Relaxed structures from a DFT study of an adlayer of atomic P on Al/Co-terminated CoAl(110)

They can include metastable forms and reference structures, such as a clean host or a free molecule. Learned potentials proposed many of the starting structures, and made any amorphous part.

A slab (Al32Co32P13), relaxed in rev-vdW-DF2 with the first 32 atoms held:
77
Lattice="9.8332 0 0 -3.2777 9.2708 0 0 0 22.5" pbc="T T F"
Al 0 0 6
Co 2.458 0 6
Al 4.917 0 6
Co 7.375 0 6
Co -0.819 2.318 6
Al 1.639 2.318 6
Co 4.097 2.318 6
Al 6.555 2.318 6
Al -1.639 4.635 6
Co 0.819 4.635 6
Al 3.278 4.635 6
Co 5.736 4.635 6
Co -2.458 6.953 6
Al 0 6.953 6
Co 2.458 6.953 6
Al 4.917 6.953 6
Co 0.819 1.159 8.007
Al 3.278 1.159 8.007
Co 5.736 1.159 8.007
Al 8.194 1.159 8.007
Al 0 3.477 8.007
Co 2.458 3.477 8.007
Al 4.917 3.477 8.007
Co 7.375 3.477 8.007
Co -0.819 5.794 8.007
Al 1.639 5.794 8.007
Co 4.097 5.794 8.007
Al 6.555 5.794 8.007
Al -1.639 8.112 8.007
Co 0.819 8.112 8.007
Al 3.278 8.112 8.007
Co 5.736 8.112 8.007
Al 0.004 0.005 10.042
Al 1.642 2.316 9.999
Co 4.099 2.319 10.032
Al 6.559 2.321 9.976
Co 9.005 2.31 10.011
Co 0.824 4.646 10.01
Al 3.274 4.631 10.041
Co 5.719 4.633 10.025
Al 8.186 4.64 9.954
Al -0.002 6.948 9.976
Co -2.462 6.97 10.025
Al 4.914 6.955 10.023
Co -0.82 9.268 10.032
Al 1.649 9.263 9.982
Co 7.386 0.002 10.051
Co 2.461 6.942 10.051
Al 3.343 1.112 12.006
Co 5.765 1.204 12.035
Al 0.016 3.466 11.962
Co 7.396 3.509 11.991
Co -0.846 5.763 11.988
Al 6.521 5.818 11.992
Co 0.785 8.068 12.036
Al 3.291 8.102 12.021
Co 0.854 1.22 12.061
Al 8.244 1.157 12.094
Co 2.412 3.425 12.06
Al 4.896 3.467 12.074
Al 1.657 5.748 12.09
Co 4.117 5.786 12.105
Al -1.636 8.134 12.074
Co 5.753 8.098 12.105
P 6.623 2.309 13.727
P -1.626 4.628 13.661
P 0.036 6.883 13.726
P 1.795 9.159 13.713
P 2.221 1.92 13.956
P 0.013 1.485 14.18
P 1.879 4.149 14.176
P 4.796 4.859 14.165
P 3.462 6.618 14.207
P 6.857 7.76 14.166
P 4.76 8.441 14.207
P -0.16 3.594 15.013
P 6.708 5.682 15.022

A slab (Al32Co32P13), relaxed in rev-vdW-DF2 with the first 32 atoms held:
77
Lattice="9.8332 0 0 -3.2777 9.2708 0 0 0 22.5" pbc="T T F"
Al 0 0 6
Co 2.458 0 6
Al 4.917 0 6
Co 7.375 0 6
Co -0.819 2.318 6
Al 1.639 2.318 6
Co 4.097 2.318 6
Al 6.555 2.318 6
Al -1.639 4.635 6
Co 0.819 4.635 6
Al 3.278 4.635 6
Co 5.736 4.635 6
Co -2.458 6.953 6
Al 0 6.953 6
Co 2.458 6.953 6
Al 4.917 6.953 6
Co 0.819 1.159 8.007
Al 3.278 1.159 8.007
Co 5.736 1.159 8.007
Al 8.194 1.159 8.007
Al 0 3.477 8.007
Co 2.458 3.477 8.007
Al 4.917 3.477 8.007
Co 7.375 3.477 8.007
Co -0.819 5.794 8.007
Al 1.639 5.794 8.007
Co 4.097 5.794 8.007
Al 6.555 5.794 8.007
Al -1.639 8.112 8.007
Co 0.819 8.112 8.007
Al 3.278 8.112 8.007
Co 5.736 8.112 8.007
Co 2.448 0.008 10.011
Al 4.907 0.005 10.019
Co -0.812 2.309 10.001
Al 1.639 2.319 9.992
Co 4.104 2.328 10.011
Al 6.565 2.313 10.007
Al -1.628 4.63 10.01
Al 3.287 4.645 10.009
Co 5.754 4.631 10.032
Co 0.821 4.652 10.035
Al 4.912 6.948 10.007
Co 7.368 6.941 10.011
Al -0.002 6.958 10.019
Co 4.079 9.268 10.03
Al 6.546 9.263 9.986
Co 2.451 6.957 10.054
Al -1.625 8.103 11.93
Al 8.209 1.116 11.988
Co 0.787 1.151 12.026
Al 3.271 1.174 11.965
Al 0.05 3.458 11.974
Co 2.462 3.493 12.024
Al 4.938 3.489 12
Al 1.631 5.803 12.039
Al 6.56 5.786 12.023
Al 3.241 8.122 12.015
Co 5.714 1.179 12.081
Co 7.423 3.448 12.051
Co -0.836 5.81 12.095
Co 4.111 5.804 12.086
Co 0.792 8.141 12.112
Co 5.704 8.104 12.068
P 4.618 7.321 13.872
P -2.888 8.787 13.852
P 7.42 2.199 14.021
P 2.566 2.391 14.037
P -1.23 4.064 13.954
P 2.703 4.642 14.032
P 4.907 5.088 14.142
P 0.228 6.639 14.054
P 2.128 9.193 14.073
P 0.389 1.752 14.153
P 5.228 2.15 14.158
P -1.952 6.127 14.18
P -0.055 8.813 14.175

A slab (Al32Co32P14), relaxed in rev-vdW-DF2 with the first 32 atoms held:
78
Lattice="9.8332 0 0 -3.2777 9.2708 0 0 0 22.5" pbc="T T F"
Al 0 0 6
Co 2.458 0 6
Al 4.917 0 6
Co 7.375 0 6
Co -0.819 2.318 6
Al 1.639 2.318 6
Co 4.097 2.318 6
Al 6.555 2.318 6
Al -1.639 4.635 6
Co 0.819 4.635 6
Al 3.278 4.635 6
Co 5.736 4.635 6
Co -2.458 6.953 6
Al 0 6.953 6
Co 2.458 6.953 6
Al 4.917 6.953 6
Co 0.819 1.159 8.007
Al 3.278 1.159 8.007
Co 5.736 1.159 8.007
Al 8.194 1.159 8.007
Al 0 3.477 8.007
Co 2.458 3.477 8.007
Al 4.917 3.477 8.007
Co 7.375 3.477 8.007
Co -0.819 5.794 8.007
Al 1.639 5.794 8.007
Co 4.097 5.794 8.007
Al 6.555 5.794 8.007
Al -1.639 8.112 8.007
Co 0.819 8.112 8.007
Al 3.278 8.112 8.007
Co 5.736 8.112 8.007
Al 4.914 0.001 9.997
Co 7.367 0.009 10.036
Al 1.64 2.318 9.986
Co 4.087 2.312 10.049
Al 6.541 2.32 10.004
Co 8.999 2.315 10.018
Al -1.633 4.642 9.981
Co 0.833 4.638 10.016
Al 3.292 4.628 10.01
Co 5.747 4.639 10.047
Co 2.468 6.943 10.028
Co -2.447 6.961 10.043
Al 0.01 6.955 9.985
Al 4.919 6.951 10.002
Co -0.832 9.265 10.042
Al 6.54 9.267 9.987
Al 3.256 1.11 12.033
Co 0.759 1.172 12.019
Al 8.119 1.222 12.036
Al 0.003 3.473 11.967
Al 4.911 3.476 12.038
Al 1.714 5.738 12.01
Al 6.583 5.843 12.026
Co 0.88 8.048 12.047
Al 3.274 8.105 12.03
Co 5.684 1.132 12.146
Co 2.469 3.405 12.142
Co 7.352 3.568 12.085
Co -0.725 5.781 12.057
Co 4.141 5.792 12.14
Al -1.64 8.113 12.063
Co 5.66 8.168 12.072
P -1.558 4.655 13.749
P 4.699 0.039 13.847
P 9.651 0.137 13.751
P 1.551 2.205 13.771
P 6.587 2.362 13.805
P 0.248 6.84 13.778
P 5.172 6.867 13.847
P 3.137 4.723 13.871
P -1.593 8.081 14.539
P 8.304 1.453 15.037
P 2.881 0.77 15.083
P -0.152 3.257 15.133
P 1.607 5.715 15.095
P 6.974 6.134 15.074

A slab (Al32Co32P14), relaxed in rev-vdW-DF2 with the first 32 atoms held:
78
Lattice="9.8332 0 0 -3.2777 9.2708 0 0 0 22.5" pbc="T T F"
Al 0 0 6
Co 2.458 0 6
Al 4.917 0 6
Co 7.375 0 6
Co -0.819 2.318 6
Al 1.639 2.318 6
Co 4.097 2.318 6
Al 6.555 2.318 6
Al -1.639 4.635 6
Co 0.819 4.635 6
Al 3.278 4.635 6
Co 5.736 4.635 6
Co -2.458 6.953 6
Al 0 6.953 6
Co 2.458 6.953 6
Al 4.917 6.953 6
Co 0.819 1.159 8.007
Al 3.278 1.159 8.007
Co 5.736 1.159 8.007
Al 8.194 1.159 8.007
Al 0 3.477 8.007
Co 2.458 3.477 8.007
Al 4.917 3.477 8.007
Co 7.375 3.477 8.007
Co -0.819 5.794 8.007
Al 1.639 5.794 8.007
Co 4.097 5.794 8.007
Al 6.555 5.794 8.007
Al -1.639 8.112 8.007
Co 0.819 8.112 8.007
Al 3.278 8.112 8.007
Co 5.736 8.112 8.007
Al 0.006 0 9.982
Co 2.457 0.001 10.038
Co 7.377 0.002 10.035
Co -0.819 2.319 10.021
Al 1.642 2.313 9.983
Co 4.098 2.317 10.033
Al 6.553 2.323 9.982
Co 0.817 4.631 10.036
Al 3.282 4.64 10.004
Co 5.738 4.634 10.038
Al 8.189 4.637 9.983
Al 4.912 6.947 10.003
Co -2.459 6.954 10.033
Al 0.004 6.958 10.004
Al 1.635 9.264 10.003
Co 2.458 6.952 10.061
Al 3.311 1.145 12.025
Al 8.213 1.186 11.997
Al -0.018 3.45 12.009
Al 4.888 3.486 12.023
Al 1.626 5.775 12.037
Al 6.533 5.82 12.024
Al -1.62 8.088 12.022
Al 3.289 8.126 12.037
Co 0.88 1.119 12.08
Co 5.788 1.168 12.07
Co 2.409 3.462 12.073
Co 7.318 3.519 12.079
Co -0.814 5.745 12.074
Co 5.729 8.165 12.071
Co 4.063 5.811 12.182
Co 0.848 8.086 12.182
P 9.819 0.034 13.758
P 4.85 0.134 13.803
P 1.613 2.314 13.764
P 6.589 2.316 13.756
P 3.356 4.487 13.807
P 8.2 4.61 13.761
P 5.068 6.933 13.801
P -0.166 6.981 13.808
P 3.421 1.424 15.059
P 8.381 1.426 15.064
P -0.186 3.222 15.055
P 4.794 3.196 15.06
P 6.759 6.016 15.058
P -1.863 7.902 15.061

A slab (Al32Co32P14), relaxed in rev-vdW-DF2 with the first 32 atoms held:
78
Lattice="9.8332 0 0 -3.2777 9.2708 0 0 0 22.5" pbc="T T F"
Al 0 0 6
Co 2.458 0 6
Al 4.917 0 6
Co 7.375 0 6
Co -0.819 2.318 6
Al 1.639 2.318 6
Co 4.097 2.318 6
Al 6.555 2.318 6
Al -1.639 4.635 6
Co 0.819 4.635 6
Al 3.278 4.635 6
Co 5.736 4.635 6
Co -2.458 6.953 6
Al 0 6.953 6
Co 2.458 6.953 6
Al 4.917 6.953 6
Co 0.819 1.159 8.007
Al 3.278 1.159 8.007
Co 5.736 1.159 8.007
Al 8.194 1.159 8.007
Al 0 3.477 8.007
Co 2.458 3.477 8.007
Al 4.917 3.477 8.007
Co 7.375 3.477 8.007
Co -0.819 5.794 8.007
Al 1.639 5.794 8.007
Co 4.097 5.794 8.007
Al 6.555 5.794 8.007
Al -1.639 8.112 8.007
Co 0.819 8.112 8.007
Al 3.278 8.112 8.007
Co 5.736 8.112 8.007
Co 7.37 0.02 10.037
Al 9.823 0.005 9.983
Co -0.821 2.331 10.031
Al 1.649 2.312 9.983
Co 4.103 2.297 10.037
Al 6.547 2.33 10.004
Co 0.822 4.622 10.031
Al 3.286 4.622 10.004
Al 8.185 4.641 9.983
Co 5.731 4.655 10.037
Al 0.01 6.948 9.983
Co 2.464 6.933 10.037
Co -2.46 6.967 10.032
Al 4.908 6.966 10.005
Co -0.817 9.257 10.031
Al 1.648 9.258 10.004
Al 3.329 1.051 12.027
Co 0.82 1.158 11.995
Al 8.144 1.265 12.026
Al 0 3.476 12.047
Al 4.917 3.476 12.032
Al 1.69 5.686 12.027
Co -0.82 5.794 11.995
Al 6.505 5.901 12.027
Al -1.638 8.111 12.05
Al 3.277 8.112 12.032
Co 2.531 3.344 12.078
Co 7.303 3.607 12.077
Co 0.891 7.979 12.078
Co 5.664 8.242 12.078
Co 5.737 1.159 12.161
Co 4.097 5.795 12.161
P 9.695 0.228 13.769
P 1.778 2.088 13.769
P 6.639 2.378 13.849
P 3.194 4.575 13.848
P 8.057 4.862 13.769
P 0.138 6.722 13.77
P 4.998 7.013 13.849
P 1.556 9.211 13.849
P 0.002 3.474 14.507
P -1.64 8.111 14.508
P 3.007 0.674 15.073
P 8.468 1.642 15.073
P 1.367 5.308 15.074
P 6.826 6.275 15.071

A slab (Al32Co32P14), relaxed in rev-vdW-DF2 with the first 32 atoms held:
78
Lattice="9.8332 0 0 -3.2777 9.2708 0 0 0 22.5" pbc="T T F"
Al 0 0 6
Co 2.458 0 6
Al 4.917 0 6
Co 7.375 0 6
Co -0.819 2.318 6
Al 1.639 2.318 6
Co 4.097 2.318 6
Al 6.555 2.318 6
Al -1.639 4.635 6
Co 0.819 4.635 6
Al 3.278 4.635 6
Co 5.736 4.635 6
Co -2.458 6.953 6
Al 0 6.953 6
Co 2.458 6.953 6
Al 4.917 6.953 6
Co 0.819 1.159 8.007
Al 3.278 1.159 8.007
Co 5.736 1.159 8.007
Al 8.194 1.159 8.007
Al 0 3.477 8.007
Co 2.458 3.477 8.007
Al 4.917 3.477 8.007
Co 7.375 3.477 8.007
Co -0.819 5.794 8.007
Al 1.639 5.794 8.007
Co 4.097 5.794 8.007
Al 6.555 5.794 8.007
Al -1.639 8.112 8.007
Co 0.819 8.112 8.007
Al 3.278 8.112 8.007
Co 5.736 8.112 8.007
Al 0.002 0.015 9.999
Co 7.369 0.019 10.024
Co -0.823 2.329 10.044
Al 1.637 2.303 9.999
Co 4.104 2.299 10.024
Al 6.564 2.339 9.986
Al -1.636 4.648 10.016
Co 0.828 4.625 10.041
Al 3.28 4.625 9.981
Co 5.736 4.653 10.027
Al -0.003 6.94 10.016
Co 2.458 6.935 10.027
Al 4.914 6.963 9.981
Co 7.366 6.964 10.042
Al 1.63 9.25 9.986
Co -0.815 9.26 10.044
Al 3.284 1.142 12.022
Co 5.736 1.159 12.034
Al 8.188 1.176 12.022
Al 0.001 3.483 12.047
Al 4.921 3.479 11.959
Al 1.651 5.772 12.024
Al 6.544 5.817 12.025
Al -1.64 8.105 12.047
Al 3.274 8.11 11.959
Co 0.82 1.159 12.15
Co 2.441 3.465 12.061
Co 7.409 3.518 12.146
Co -0.819 5.794 12.14
Co 4.097 5.794 12.091
Co 0.786 8.07 12.147
Co 5.754 8.123 12.061
P 4.994 0.001 13.726
P 6.479 2.317 13.726
P 3.292 4.564 13.744
P 4.901 7.024 13.744
P 9.597 0.113 13.822
P 1.876 2.204 13.823
P 7.873 4.895 13.905
P 0.323 6.693 13.905
P 7.882 1.011 15.06
P 3.591 1.307 15.06
P 4.797 3.237 15.122
P 1.869 5.706 15.085
P 6.325 5.883 15.084
P 3.398 8.352 15.123

A slab (Al32Co32P16), relaxed in rev-vdW-DF2 with the first 32 atoms held:
80
Lattice="9.8332 0 0 -3.2777 9.2708 0 0 0 22.5" pbc="T T F"
Al 0 0 6
Co 2.458 0 6
Al 4.917 0 6
Co 7.375 0 6
Co -0.819 2.318 6
Al 1.639 2.318 6
Co 4.097 2.318 6
Al 6.555 2.318 6
Al -1.639 4.635 6
Co 0.819 4.635 6
Al 3.278 4.635 6
Co 5.736 4.635 6
Co -2.458 6.953 6
Al 0 6.953 6
Co 2.458 6.953 6
Al 4.917 6.953 6
Co 0.819 1.159 8.007
Al 3.278 1.159 8.007
Co 5.736 1.159 8.007
Al 8.194 1.159 8.007
Al 0 3.477 8.007
Co 2.458 3.477 8.007
Al 4.917 3.477 8.007
Co 7.375 3.477 8.007
Co -0.819 5.794 8.007
Al 1.639 5.794 8.007
Co 4.097 5.794 8.007
Al 6.555 5.794 8.007
Al -1.639 8.112 8.007
Co 0.819 8.112 8.007
Al 3.278 8.112 8.007
Co 5.736 8.112 8.007
Al 0.005 0.007 9.989
Co 2.459 -0.001 10.045
Co 7.375 0.002 10.032
Co -0.819 2.317 10.047
Al 1.634 2.311 9.989
Co 4.098 2.319 10.032
Al 6.56 2.326 9.989
Co 0.818 4.634 10.032
Al 3.281 4.643 9.989
Co 5.734 4.637 10.047
Al 8.189 4.629 9.988
Al 4.911 6.947 9.989
Al 0.004 6.96 9.99
Co 2.457 6.954 10.045
Co 7.373 6.952 10.033
Al 1.634 9.265 9.99
Al 3.284 1.163 12.02
Co 5.739 1.165 12.028
Al 8.192 1.156 12.031
Al 0.004 3.479 12.032
Co 2.457 3.476 12.028
Al 4.911 3.475 12.03
Co -0.824 5.79 12.029
Al 1.631 5.789 12.02
Al 6.554 5.801 12.031
Al -1.642 8.104 12.022
Al 3.279 8.121 12.018
Co 5.735 8.113 12.029
Co 0.823 1.153 12.162
Co 7.375 3.481 12.153
Co 4.089 5.798 12.165
Co 0.819 8.112 12.174
P 4.97 0.074 13.766
P 6.515 2.267 13.767
P 1.693 2.372 13.767
P 3.218 4.577 13.767
P -1.6 4.694 13.77
P -0.051 6.88 13.768
P 4.948 7.027 13.767
P 6.519 9.2 13.768
P 8.029 0.914 15.043
P 4.734 3.239 15.046
P 0.181 3.711 15.044
P 6.715 6.048 15.046
P 3.474 1.417 15.062
P 1.448 5.527 15.064
P -1.824 7.846 15.062
P 3.458 8.387 15.064

A slab (Al32Co32P16), relaxed in rev-vdW-DF2 with the first 32 atoms held:
80
Lattice="9.8332 0 0 -3.2777 9.2708 0 0 0 22.5" pbc="T T F"
Al 0 0 6
Co 2.458 0 6
Al 4.917 0 6
Co 7.375 0 6
Co -0.819 2.318 6
Al 1.639 2.318 6
Co 4.097 2.318 6
Al 6.555 2.318 6
Al -1.639 4.635 6
Co 0.819 4.635 6
Al 3.278 4.635 6
Co 5.736 4.635 6
Co -2.458 6.953 6
Al 0 6.953 6
Co 2.458 6.953 6
Al 4.917 6.953 6
Co 0.819 1.159 8.007
Al 3.278 1.159 8.007
Co 5.736 1.159 8.007
Al 8.194 1.159 8.007
Al 0 3.477 8.007
Co 2.458 3.477 8.007
Al 4.917 3.477 8.007
Co 7.375 3.477 8.007
Co -0.819 5.794 8.007
Al 1.639 5.794 8.007
Co 4.097 5.794 8.007
Al 6.555 5.794 8.007
Al -1.639 8.112 8.007
Co 0.819 8.112 8.007
Al 3.278 8.112 8.007
Co 5.736 8.112 8.007
Al 0.003 0 9.998
Co 2.472 0.018 10.007
Co 7.394 0.008 9.994
Co -0.805 2.325 10.011
Co 4.119 2.293 10.009
Al 6.578 2.333 10.003
Co 0.779 4.648 10
Al 3.265 4.618 10.027
Al 8.176 4.634 10.029
Co 2.445 6.925 10.031
Al 0.004 6.959 10.013
Al 4.913 6.959 10.022
Co 7.357 6.951 10.008
Al 1.645 9.252 10.002
Al 1.669 2.334 10.07
Co 5.709 4.646 10.053
Al 0.039 3.449 11.95
Al 4.878 3.441 11.924
Al -1.603 8.097 11.893
Al 3.302 8.105 11.895
Al 3.327 1.141 12.03
Co 5.832 1.158 12.006
Al 8.227 1.193 11.996
Al 1.66 5.668 11.96
Al 6.55 5.817 11.984
Co 0.807 1.114 12.054
Co -0.858 5.835 12.077
Co 5.735 8.177 12.147
Co 4.039 5.86 12.171
Co 0.805 8.143 12.168
Co 7.337 3.532 12.255
Co 2.377 3.242 12.743
P 0.468 6.565 13.907
P 2.45 9.027 13.948
P 6.311 1.936 13.954
P 3.785 4.28 13.995
P 5.366 6.737 14.014
P -2.438 8.944 13.968
P -1.214 3.872 14.078
P 1.144 1.865 14.153
P -1.622 6.088 14.248
P 6.014 4.082 14.301
P 3.23 6.401 14.297
P 0.319 8.862 14.344
P 5.261 8.964 14.299
P 0.988 4.061 14.496
P 3.295 1.94 14.616
P 8.204 1.844 15.18
